Relaxed structures from a DFT study of SiCl2CH3 adsorbed on Ni(111)

They can include metastable forms and reference structures, such as a clean host or a free molecule. Learned potentials proposed many of the starting structures, and made any amorphous part.

A slab (CCl2H3Ni64Si, net moment 39 μB), relaxed in rev-vdW-DF2 with the first 32 atoms held:
71
Lattice="9.8909 0 0 -4.9455 8.5658 0 0 0 22.5" pbc="T T F"
Ni 0 0 6
Ni 2.473 0 6
Ni 4.946 0 6
Ni 7.418 0 6
Ni -1.236 2.141 6
Ni 1.236 2.141 6
Ni 3.709 2.141 6
Ni 6.182 2.141 6
Ni -2.473 4.283 6
Ni 0 4.283 6
Ni 2.473 4.283 6
Ni 4.946 4.283 6
Ni -3.709 6.424 6
Ni -1.236 6.424 6
Ni 1.236 6.424 6
Ni 3.709 6.424 6
Ni 0 1.428 8.019
Ni 2.473 1.428 8.019
Ni 4.946 1.428 8.019
Ni 7.418 1.428 8.019
Ni -1.236 3.569 8.019
Ni 1.236 3.569 8.019
Ni 3.709 3.569 8.019
Ni 6.182 3.569 8.019
Ni -2.473 5.71 8.019
Ni 0 5.71 8.019
Ni 2.473 5.71 8.019
Ni 4.946 5.71 8.019
Ni -3.709 7.852 8.019
Ni -1.236 7.852 8.019
Ni 1.236 7.852 8.019
Ni 3.709 7.852 8.019
Ni 1.245 0.716 10.018
Ni 3.712 0.722 10.042
Ni 6.186 0.712 10.025
Ni 8.663 0.713 10.026
Ni 4.941 2.848 10.046
Ni 0.011 2.851 10.02
Ni 7.423 2.854 10.028
Ni -1.227 4.992 10.025
Ni 1.249 4.984 10.042
Ni 3.704 4.987 10.047
Ni 6.185 4.993 10.025
Ni -2.467 7.141 10.026
Ni 0.004 7.134 10.025
Ni 2.478 7.133 10.025
Ni 4.952 7.135 10.028
Ni 2.497 2.862 10.079
Ni 7.433 0 12.024
Ni -1.232 2.136 12.023
Ni 1.223 2.127 12.034
Ni 6.212 2.137 12.015
Ni -2.465 4.283 12.027
Ni -0.022 4.277 12.014
Ni 4.979 4.295 12.009
Ni -3.699 6.422 12.028
Ni -1.234 6.42 12.023
Ni 1.233 6.439 12.012
Ni 3.727 6.44 12.015
Ni -2.483 8.543 12.015
Ni 0.02 8.543 12.011
Ni -4.942 8.562 12.022
Ni 3.744 2.117 12.156
Ni 2.474 4.314 12.155
Si 2.088 2.577 13.987
Cl 4.098 1.857 14.527
Cl 2.381 4.688 14.531
H 0.994 0.866 15.38
C 1.08 1.96 15.443
H 0.071 2.395 15.388
H 1.556 2.242 16.392

A slab (CCl2H3Ni64Si, net moment 39 μB), relaxed in rev-vdW-DF2 with the first 32 atoms held:
71
Lattice="9.8909 0 0 -4.9455 8.5658 0 0 0 22.5" pbc="T T F"
Ni 0 0 6
Ni 2.473 0 6
Ni 4.946 0 6
Ni 7.418 0 6
Ni -1.236 2.141 6
Ni 1.236 2.141 6
Ni 3.709 2.141 6
Ni 6.182 2.141 6
Ni -2.473 4.283 6
Ni 0 4.283 6
Ni 2.473 4.283 6
Ni 4.946 4.283 6
Ni -3.709 6.424 6
Ni -1.236 6.424 6
Ni 1.236 6.424 6
Ni 3.709 6.424 6
Ni 0 1.428 8.019
Ni 2.473 1.428 8.019
Ni 4.946 1.428 8.019
Ni 7.418 1.428 8.019
Ni -1.236 3.569 8.019
Ni 1.236 3.569 8.019
Ni 3.709 3.569 8.019
Ni 6.182 3.569 8.019
Ni -2.473 5.71 8.019
Ni 0 5.71 8.019
Ni 2.473 5.71 8.019
Ni 4.946 5.71 8.019
Ni -3.709 7.852 8.019
Ni -1.236 7.852 8.019
Ni 1.236 7.852 8.019
Ni 3.709 7.852 8.019
Ni 1.244 0.708 10.025
Ni 3.717 0.707 10.019
Ni 6.184 0.706 10.018
Ni 8.655 0.707 10.026
Ni 4.95 2.848 10.026
Ni 0.004 2.854 10.025
Ni 2.476 2.852 10.028
Ni 7.424 2.851 10.028
Ni -1.231 5.005 10.046
Ni 1.241 5.004 10.045
Ni 3.713 4.994 10.025
Ni 6.188 4.994 10.025
Ni -2.456 7.133 10.042
Ni 2.467 7.131 10.041
Ni 4.95 7.137 10.025
Ni 0.005 7.114 10.079
Ni 0.005 0 12.023
Ni 2.467 0.022 12.014
Ni 4.95 0.019 12.032
Ni 7.432 0.02 12.015
Ni -1.23 2.133 12.028
Ni 1.24 2.134 12.027
Ni 3.716 2.139 12.022
Ni 6.186 2.139 12.022
Ni 0.005 4.247 12.008
Ni 2.492 4.258 12.016
Ni 4.952 4.27 12.024
Ni 7.412 4.259 12.015
Ni 3.738 6.418 12.012
Ni 6.167 6.419 12.011
Ni -1.264 6.408 12.157
Ni 1.274 6.407 12.157
Si 0.035 7.585 13.98
Cl 1.681 6.227 14.528
Cl -1.638 6.273 14.54
H 4.13 0.881 15.35
C 5.006 0.221 15.419
H 5.916 0.836 15.355
H 0.044 8.245 16.375

A slab (CCl2H3Ni64Si, net moment 39 μB), relaxed in rev-vdW-DF2 with the first 32 atoms held:
71
Lattice="9.8909 0 0 -4.9455 8.5658 0 0 0 22.5" pbc="T T F"
Ni 0 0 6
Ni 2.473 0 6
Ni 4.946 0 6
Ni 7.418 0 6
Ni -1.236 2.141 6
Ni 1.236 2.141 6
Ni 3.709 2.141 6
Ni 6.182 2.141 6
Ni -2.473 4.283 6
Ni 0 4.283 6
Ni 2.473 4.283 6
Ni 4.946 4.283 6
Ni -3.709 6.424 6
Ni -1.236 6.424 6
Ni 1.236 6.424 6
Ni 3.709 6.424 6
Ni 0 1.428 8.019
Ni 2.473 1.428 8.019
Ni 4.946 1.428 8.019
Ni 7.418 1.428 8.019
Ni -1.236 3.569 8.019
Ni 1.236 3.569 8.019
Ni 3.709 3.569 8.019
Ni 6.182 3.569 8.019
Ni -2.473 5.71 8.019
Ni 0 5.71 8.019
Ni 2.473 5.71 8.019
Ni 4.946 5.71 8.019
Ni -3.709 7.852 8.019
Ni -1.236 7.852 8.019
Ni 1.236 7.852 8.019
Ni 3.709 7.852 8.019
Ni 1.242 0.723 10.047
Ni 3.713 0.721 10.045
Ni 6.186 0.711 10.025
Ni 8.661 0.712 10.025
Ni 4.94 2.849 10.041
Ni 0.017 2.85 10.042
Ni 7.423 2.854 10.025
Ni -1.228 4.991 10.025
Ni 1.244 4.99 10.02
Ni 3.712 4.989 10.018
Ni 6.183 4.99 10.026
Ni -2.468 7.137 10.025
Ni 0.003 7.135 10.028
Ni 2.478 7.131 10.026
Ni 4.952 7.134 10.028
Ni 2.479 2.831 10.079
Ni 6.212 2.136 12.012
Ni 8.64 2.136 12.011
Ni -2.468 4.283 12.023
Ni -0.006 4.305 12.015
Ni 2.478 4.302 12.032
Ni 4.96 4.303 12.015
Ni -3.703 6.416 12.028
Ni -1.233 6.417 12.027
Ni 1.243 6.422 12.023
Ni 3.714 6.423 12.022
Ni -2.468 8.53 12.009
Ni 0.019 8.541 12.015
Ni 4.94 8.542 12.015
Ni 2.48 8.553 12.024
Ni 1.21 2.126 12.156
Ni 3.748 2.124 12.157
Si 2.535 3.31 13.981
Cl 4.168 1.925 14.52
Cl 0.852 2.02 14.547
H 3.51 5.116 15.34
C 2.596 4.509 15.421
H 1.725 5.178 15.366
H 2.591 3.969 16.378

A slab (CCl2H3Ni64Si, net moment 39.2 μB), relaxed in rev-vdW-DF2 with the first 32 atoms held:
71
Lattice="9.8909 0 0 -4.9455 8.5658 0 0 0 22.5" pbc="T T F"
Ni 0 0 6
Ni 2.473 0 6
Ni 4.946 0 6
Ni 7.418 0 6
Ni -1.236 2.141 6
Ni 1.236 2.141 6
Ni 3.709 2.141 6
Ni 6.182 2.141 6
Ni -2.473 4.283 6
Ni 0 4.283 6
Ni 2.473 4.283 6
Ni 4.946 4.283 6
Ni -3.709 6.424 6
Ni -1.236 6.424 6
Ni 1.236 6.424 6
Ni 3.709 6.424 6
Ni 0 1.428 8.019
Ni 2.473 1.428 8.019
Ni 4.946 1.428 8.019
Ni 7.418 1.428 8.019
Ni -1.236 3.569 8.019
Ni 1.236 3.569 8.019
Ni 3.709 3.569 8.019
Ni 6.182 3.569 8.019
Ni -2.473 5.71 8.019
Ni 0 5.71 8.019
Ni 2.473 5.71 8.019
Ni 4.946 5.71 8.019
Ni -3.709 7.852 8.019
Ni -1.236 7.852 8.019
Ni 1.236 7.852 8.019
Ni 3.709 7.852 8.019
Ni 1.242 0.711 10.027
Ni 3.72 0.713 10.028
Ni 6.197 0.7 10.03
Ni 8.652 0.706 10.041
Ni 0.003 2.852 10.024
Ni 2.479 2.854 10.029
Ni 4.943 2.857 10.005
Ni 7.423 2.857 10.028
Ni 1.242 4.998 10.027
Ni 3.717 4.996 10.028
Ni -2.467 7.133 10.03
Ni 0.006 7.135 10.031
Ni 4.953 7.131 10.028
Ni -1.24 4.986 10.055
Ni 6.2 4.982 10.06
Ni 2.479 7.15 10.059
Ni -1.206 2.143 11.997
Ni 1.25 2.137 12.024
Ni 3.704 2.141 12.025
Ni 6.15 2.14 11.979
Ni 0.028 4.282 12.022
Ni 2.478 4.283 12.029
Ni 4.932 4.279 12.025
Ni -3.701 6.428 12.029
Ni -1.23 6.429 12.026
Ni 1.238 6.415 12.028
Ni 3.723 6.413 12.026
Ni -4.919 8.557 12.017
Ni -2.464 8.564 12.028
Ni -0.007 8.555 12.027
Ni 7.431 -0.001 12.146
Ni -2.458 4.277 12.149
Si 6.336 2.118 14.102
Cl 7.598 0.414 14.61
Cl 7.567 3.837 14.626
H 4.413 1.193 15.326
H 4.39 2.981 15.335
C 5.034 2.095 15.441
H 5.5 2.095 16.438

A slab (CCl2H3Ni64Si, net moment 38.8 μB), relaxed in rev-vdW-DF2 with the first 32 atoms held:
71
Lattice="9.8909 0 0 -4.9455 8.5658 0 0 0 22.5" pbc="T T F"
Ni 0 0 6
Ni 2.473 0 6
Ni 4.946 0 6
Ni 7.418 0 6
Ni -1.236 2.141 6
Ni 1.236 2.141 6
Ni 3.709 2.141 6
Ni 6.182 2.141 6
Ni -2.473 4.283 6
Ni 0 4.283 6
Ni 2.473 4.283 6
Ni 4.946 4.283 6
Ni -3.709 6.424 6
Ni -1.236 6.424 6
Ni 1.236 6.424 6
Ni 3.709 6.424 6
Ni 0 1.428 8.019
Ni 2.473 1.428 8.019
Ni 4.946 1.428 8.019
Ni 7.418 1.428 8.019
Ni -1.236 3.569 8.019
Ni 1.236 3.569 8.019
Ni 3.709 3.569 8.019
Ni 6.182 3.569 8.019
Ni -2.473 5.71 8.019
Ni 0 5.71 8.019
Ni 2.473 5.71 8.019
Ni 4.946 5.71 8.019
Ni -3.709 7.852 8.019
Ni -1.236 7.852 8.019
Ni 1.236 7.852 8.019
Ni 3.709 7.852 8.019
Ni 1.245 0.717 10.029
Ni 3.716 0.711 10.02
Ni 6.186 0.71 10.019
Ni 8.656 0.716 10.028
Ni 0.005 2.856 10.033
Ni 4.95 2.852 10.004
Ni 3.703 4.995 10.025
Ni 6.197 4.994 10.027
Ni -2.463 7.136 10.026
Ni 0.005 7.13 10.029
Ni 2.473 7.136 10.026
Ni 4.951 7.133 10.027
Ni 2.481 2.865 10.054
Ni 7.419 2.865 10.053
Ni -1.245 4.983 10.067
Ni 1.254 4.983 10.067
Ni 0.006 0.005 12.028
Ni 2.48 0.004 12.023
Ni 7.422 0.003 12.022
Ni -1.227 2.128 12.025
Ni 1.238 2.131 12.025
Ni 3.727 2.112 12.042
Ni 6.177 2.112 12.038
Ni 0.004 4.275 12.034
Ni 4.951 4.287 11.97
Ni -3.705 6.45 12.01
Ni -1.228 6.434 12.028
Ni 1.235 6.434 12.027
Ni 3.713 6.449 12.008
Ni 0.006 8.549 12.028
Ni -2.475 4.286 12.166
Ni 2.483 4.288 12.162
Si 4.964 2.873 13.865
Cl 3.21 4.276 14.408
Cl 6.712 4.266 14.424
H 4.057 1.187 15.41
H 5.847 1.182 15.415
C 4.954 1.824 15.418
H 4.953 2.452 16.32
